Relaxed crystal structures

Hf2TaN4 (Fd-3m), relaxed in r2SCAN:
{"group": "Fd-3m", "origin": 2, "cell": {"a": 8.929}, "sites": [["Hf", "16c", 0, 0, 0], ["Ta", "8b", 0.375, 0.375, 0.375], ["N", "32e", 0.247, 0.247, 0.247]]}

HfTaSi (I4/mmm), relaxed in r2SCAN:
{"group": "I4/mmm", "cell": {"a": 3.817, "c": 14.555}, "sites": [["Hf", "4e", 0, 0, 0.1777], ["Ta", "4c", 0, 0.5, 0], ["Si", "4e", 0, 0, 0.3662]]}

HfTa2N4 (Cmcm), relaxed in r2SCAN:
{"group": "Cmcm", "cell": {"a": 3.014, "b": 10.073, "c": 10.22}, "sites": [["Hf", "4c", 0, 0.126, 0.25], ["Ta", "8f", 0, 0.3718, 0.073], ["N", "4a", 0, 0, 0], ["N", "4c", 0, 0.4691, 0.25], ["N", "8f", 0, 0.2746, 0.6195]]}

Hf4TaN4 (I4/m), relaxed in r2SCAN:
{"group": "I4/m", "cell": {"a": 7.022, "c": 4.556}, "sites": [["Hf", "8h", 0.2014, 0.4013, 0], ["Ta", "2a", 0, 0, 0], ["N", "8h", 0.0984, 0.6991, 0]]}

Hf2Ta3Ge4 (P21/c), relaxed in r2SCAN:
{"group": "P2_1/c", "cell": {"a": 6.946, "b": 6.937, "c": 6.818, "beta": 110.17}, "sites": [["Hf", "4e", 0.3152, 0.1689, 0.4494], ["Ta", "2a", 0, 0, 0], ["Ta", "4e", 0.2499, 0.6744, 0.2561], ["Ge", "4e", 0.0139, 0.1328, 0.6359], ["Ge", "4e", 0.4205, 0.5332, 0.6539]]}

Hf2TaRu5B2 (P4/mbm), relaxed in r2SCAN:
{"group": "P4/mbm", "cell": {"a": 9.403, "c": 3.084}, "sites": [["Hf", "4g", 0.1756, 0.6756, 0], ["Ta", "2a", 0, 0, 0], ["Ru", "2c", 0, 0.5, 0.5], ["Ru", "8j", 0.0707, 0.2178, 0.5], ["B", "4g", 0.3788, 0.8788, 0]]}

Hf2TaSi2 (P4/mbm), relaxed in r2SCAN:
{"group": "P4/mbm", "cell": {"a": 6.794, "c": 3.698}, "sites": [["Hf", "4g", 0.1749, 0.6749, 0], ["Ta", "2b", 0, 0, 0.5], ["Si", "4h", 0.3745, 0.8745, 0.5]]}

HfTaBe4 (P6/mmm), relaxed in r2SCAN:
{"group": "P6/mmm", "cell": {"a": 3.705, "c": 6.152}, "sites": [["Hf", "1a", 0, 0, 0], ["Ta", "1b", 0, 0, 0.5], ["Be", "4h", "1/3", "2/3", 0.2743]]}

HfTaN2 (Pbcm), relaxed in r2SCAN:
{"group": "Pbcm", "cell": {"a": 6.093, "b": 5.264, "c": 5.516}, "sites": [["Hf", "4d", 0.1276, 0.0821, 0.25], ["Ta", "4d", 0.3784, 0.5854, 0.25], ["N", "4c", 0.3812, 0.25, 0], ["N", "4c", 0.8676, 0.25, 0]]}

HfTaRe2 (Fm-3m), relaxed in r2SCAN:
{"group": "Fm-3m", "cell": {"a": 6.438}, "sites": [["Hf", "4a", 0, 0, 0], ["Ta", "4b", 0.5, 0.5, 0.5], ["Re", "8c", 0.25, 0.25, 0.25]]}

Hf5N4 (I4/m), relaxed in r2SCAN:
{"group": "I4/m", "cell": {"a": 7.11, "c": 4.569}, "sites": [["Hf", "8h", 0.1951, 0.3957, 0], ["Hf", "2a", 0, 0, 0], ["N", "8h", 0.0993, 0.6969, 0]]}
